Relaxed surfaces of WO5Cu4 (I-4)

Miller indices refer to the conventional cell with roughly a = 7.7 Å, c = 4.5 Å. A slab's termination, or an adsorbate's site, needn't be the most stable one. Unless it was free, the lattice is the bulk crystal's, which may come from another functional.

A (101) slab (24 Cu, 30 O and 6 W atoms), relaxed in r2SCAN+U with the first 22 atoms held:
60
Lattice="8.0014 0 0 0 9.1485 0 0 0 26.3779" pbc="T T F"
Cu 1.285 3.272 11.249
Cu 5.285 7.846 11.249
O 1.256 0.186 11.604
O 5.257 4.76 11.604
Cu 4.358 1.038 12.085
Cu 0.357 5.613 12.085
O 2.745 3.408 12.353
O 6.745 7.983 12.353
W 0 0 12.862
W 4.001 4.574 12.862
O 7.228 1.588 13.137
O 3.228 6.163 13.137
Cu 7.644 3.366 13.331
Cu 3.644 7.94 13.331
O 4.001 0.538 13.832
O 0 5.112 13.832
O 4.774 3.965 14.355
O 0.773 8.54 14.355
Cu 2.716 1.473 14.782
Cu 6.717 6.047 14.782
Cu 5.285 0.848 15.129
Cu 1.285 5.422 15.129
O 5.632 2.846 7.921
O 1.782 7.021 7.868
O 3.328 1.127 8.058
O 6.989 6.204 8.129
Cu 2.687 8.597 8.122
Cu 6.55 4.394 8.355
W 4.211 2.414 8.908
W 0.338 7.188 8.918
Cu 5.443 6.763 8.998
O 7.775 8.867 9.049
O 3.133 3.823 9.167
Cu 7.896 1.466 9.513
Cu 3.427 5.563 9.638
O 0.059 3.226 9.873
O 3.978 7.326 9.986
O 4.787 1.79 10.482
O 0.738 6.486 10.503
Cu 6.737 3.96 10.879
Cu 2.737 8.434 10.893
O 5.194 6.834 15.442
O 1.208 2.293 15.489
Cu 4.316 3.191 15.986
Cu 0.42 7.794 16.016
O 6.695 1.125 16.252
O 2.702 5.517 16.328
W 3.936 6.765 16.712
O 3.106 8.342 16.715
W 7.972 2.244 16.771
O 7.279 3.867 16.934
Cu 3.754 0.876 17.097
Cu 7.879 5.585 17.153
O 4.039 2.593 17.698
O 0.216 7.321 17.853
Cu 2.337 2.365 18.274
O 4.693 6.547 18.323
Cu 6.424 7.144 18.253
Cu 0.518 9.071 18.261
O 0.585 1.765 18.486

A (121) slab (16 Cu, 20 O and 4 W atoms), relaxed in r2SCAN+U with the first 13 atoms held:
40
Lattice="6.077 0 0 2.428 8.3893 0 0 0 25.608" pbc="T T F"
Cu 5.196 8.082 11.127
Cu 4.045 5.711 11.421
W 1.619 3.049 11.933
O 0.932 1.479 12.442
O 3.323 3.126 12.466
Cu 6.418 6.163 12.518
O 6.276 8.006 12.629
Cu 5.397 0.629 12.666
O 6.728 4.361 12.668
O 3.187 6.279 12.94
Cu 4.387 2.742 13.912
Cu 3.236 0.37 14.206
W 3.237 6.098 14.718
O 6.356 1.155 7.415
O 7.675 7.238 8.861
W 6.15 0.491 8.977
Cu 3.18 6.284 9.14
O 4.634 5.178 9.636
O 1.701 0.154 9.689
Cu 2.972 4.034 9.686
Cu 6.233 6.291 9.666
Cu 5.231 3.408 9.793
O 5.155 1.582 9.999
O 1.405 3.178 10.111
O 2.571 4.504 15.135
Cu 5.657 0.843 15.19
O 4.941 6.208 15.239
O 2.197 7.415 15.33
O 5.477 2.684 15.398
Cu 7.001 3.736 15.472
O 2.311 0.882 15.724
Cu 6.069 5.888 16.649
Cu 4.872 2.182 17.116
W 2.219 0.852 17.529
O 1.014 2.087 18.04
Cu 7.12 3.915 18.007
Cu 2.577 6.598 18.044
O 7.104 5.701 18.114
O 4.067 7.645 18.056
O 3.799 1.221 18.274

A (301) slab (20 Cu, 25 O and 5 W atoms), relaxed in r2SCAN+U with the first 20 atoms held:
50
Lattice="8.0014 0 0 4.0007 7.7634 0 0 0 27.1942" pbc="T T F"
W 8.001 3.801 11.37
O 4.001 4.751 11.941
Cu 10.717 6.036 12.297
Cu 3.644 2.988 12.38
Cu 0.357 0.35 12.464
O 9.258 7.135 12.473
Cu 5.285 5.668 12.909
O 8.774 4.02 12.967
O 3.228 1.352 13.1
W 8.001 7.602 13.656
O 6.745 6.338 13.798
O 8.001 0.789 14.227
Cu 6.717 2.074 14.583
Cu 8.358 4.151 14.75
Cu 3.644 6.79 14.666
O 5.257 3.173 14.758
Cu 1.285 1.706 15.195
O 4.774 0.057 15.253
O 3.228 5.153 15.385
O 2.745 2.376 16.083
O 8.228 4.722 7.203
Cu 7.871 3.067 7.819
Cu 7.13 6.033 7.76
Cu 9.659 5.46 7.981
O 5.788 7.249 8.038
O 7.559 1.305 8.192
Cu 8.834 7.647 8.467
O 3.243 6.092 8.655
W 4.293 7.613 8.911
O 3.978 0.978 9.746
Cu 2.758 2.325 10.051
O 9.287 3.415 10.162
Cu 3.588 5.048 10.176
Cu 7.572 7.034 10.414
O 0.666 0.169 10.619
Cu 5.327 1.778 10.674
O 7.181 5.306 10.867
O 6.796 2.489 11.459
W 4.033 3.66 15.973
Cu 3.149 0.243 16.411
O 8.039 4.59 16.519
Cu 7.658 2.866 16.981
Cu 6.685 5.718 17.022
O 5.588 7.167 17.315
O 4.894 3.942 17.449
Cu 9.403 5.442 17.399
O 7.284 1.202 17.531
O 10.809 6.202 18.234
W 4.023 7.512 18.277
O 0.433 0.076 19.901
